Relaxed structures: I-42d AgAlTe2(110) on Fm-3m BaF2(110)

1 cell of AgAlTe2(110) on 2 of BaF2(110), with [1-1-1] along [1-1-2]; the film is strained by +2.3% and −2.9% in the plane and −0.1% along its normal. The learned potential PET-MAD placed the film on the substrate, for up to three pairs of terminations. DFT then relaxed up to 6 Å on each side of the interface, with the rest of the substrate held and the rest of the film rigid, and the same atoms of each slab alone.

The interface (9 Ag, 9 Al, 18 Ba, 36 F and 18 Te atoms), relaxed in r2SCAN+rVV10:
90
Lattice="4.3524 6.1552 0 -4.3524 6.1552 0 0 0 51.84" pbc="T T F"
F -2.175 4.73 6.66
F 2.177 4.73 6.66
Ba -0.001 6.155 6.748
Ba 4.351 6.155 6.748
F -2.176 7.579 6.671
F 2.176 7.579 6.671
Ba 2.174 3.079 8.726
Ba 2.174 9.234 8.726
F 0 1.529 8.805
F -0.001 4.629 8.804
F 0 7.684 8.805
F -0.001 10.784 8.804
F -2.175 4.61 10.967
F 2.177 4.61 10.967
Ba -0.002 6.156 10.999
Ba 4.351 6.156 10.999
F -2.177 7.7 10.967
F 2.175 7.7 10.967
F 0 1.539 13.166
Ba -2.176 3.078 13.166
Ba 2.176 3.078 13.166
F 0 4.616 13.166
F 0 7.694 13.166
F 0 10.772 13.166
Ba 0 0 15.342
F -2.176 4.616 15.342
F 2.176 4.616 15.342
Ba 0 6.155 15.342
F -2.176 7.694 15.342
F 2.176 7.694 15.342
F 0 1.539 17.518
Ba -2.176 3.078 17.518
Ba 2.176 3.078 17.518
F 0 4.616 17.518
F 0 7.694 17.518
F 0 10.772 17.518
F -2.18 4.611 19.699
F 2.174 4.611 19.691
Ba -4.347 6.156 19.703
Ba -0.011 6.155 19.711
F -2.178 7.693 19.676
F 2.174 7.697 19.738
Ba 2.166 3.094 21.815
F 0.046 4.597 21.84
F -0.06 10.743 21.833
Ba -2.179 3.088 21.936
F 0.086 1.5 21.959
F -0.093 7.657 21.974
F -2.168 5.111 23.518
F 2.123 4.603 23.89
F 2.201 7.553 23.89
Ba 4.233 6.045 24.028
Ba 0.089 6.097 24.065
F -2.335 7.137 25.389
Te 0.062 9.386 26.2
Te 0.132 3.447 26.736
Al -2.058 8.103 26.798
Ag 2.152 8.272 27.452
Ag 0.322 10.55 28.688
Te -2.035 6.393 28.812
Al 0.09 4.861 28.928
Te 2.375 6.155 29.092
Te 0.057 3.288 31.038
Al 2.372 7.801 31.149
Ag -2.038 7.847 31.163
Te 0.27 9.371 31.225
Te 2.444 6.295 33.287
Ag 0.175 4.725 33.398
Al 0.193 10.898 33.381
Te -2.075 6.323 33.468
Te 0.103 9.399 35.535
Al -1.98 7.819 35.623
Ag 2.356 7.806 35.605
Te 0.272 3.218 35.717
Te -1.909 6.295 37.763
Al 0.193 4.743 37.856
Te 2.278 6.323 37.943
Ag 0.175 10.88 37.873
Te 0.103 3.244 40.011
Ag -1.996 7.806 40.08
Al 2.373 7.819 40.099
Te 0.272 9.373 40.193
Te 2.396 6.206 42.149
Al 0.259 10.969 42.31
Te -1.898 6.256 42.405
Ag 0.305 4.291 42.615
Ag 2.526 8.332 43.844
Al -2.152 8.404 43.853
Te 0.086 9.556 44.487
Te 0.299 3.227 45.152

The strained slab of I-42d AgAlTe2(110) alone (9 Ag, 9 Al and 18 Te atoms), relaxed in r2SCAN+rVV10:
36
Lattice="4.3524 6.1552 0 -4.3524 6.1552 0 0 0 33.6" pbc="T T F"
Te 0.081 9.38 7.255
Te 0.275 3.433 7.946
Al -1.833 8.426 8.565
Ag 2.203 8.364 8.581
Ag 0.065 10.427 9.793
Te -2.106 6.263 9.987
Al 0.106 4.85 10.113
Te 2.333 6.236 10.266
Te 0.083 3.289 12.239
Ag -2.034 7.804 12.298
Al 2.381 7.824 12.348
Te 0.26 9.379 12.404
Te 2.428 6.303 14.474
Ag 0.159 4.733 14.584
Al 0.177 10.906 14.568
Te -2.091 6.331 14.654
Te 0.088 9.407 16.722
Al -1.996 7.826 16.81
Ag 2.34 7.814 16.791
Te 0.256 3.226 16.904
Te -1.925 6.303 18.949
Al 0.177 4.751 19.043
Te 2.262 6.33 19.13
Ag 0.159 10.888 19.06
Te 0.088 3.252 21.198
Ag -2.012 7.814 21.267
Al 2.357 7.826 21.285
Te 0.256 9.381 21.38
Te 2.38 6.214 23.335
Al 0.243 10.977 23.497
Te -1.914 6.264 23.591
Ag 0.289 4.299 23.802
Ag 2.51 8.339 25.031
Al -2.168 8.412 25.04
Te 0.071 9.564 25.674
Te 0.283 3.235 26.339
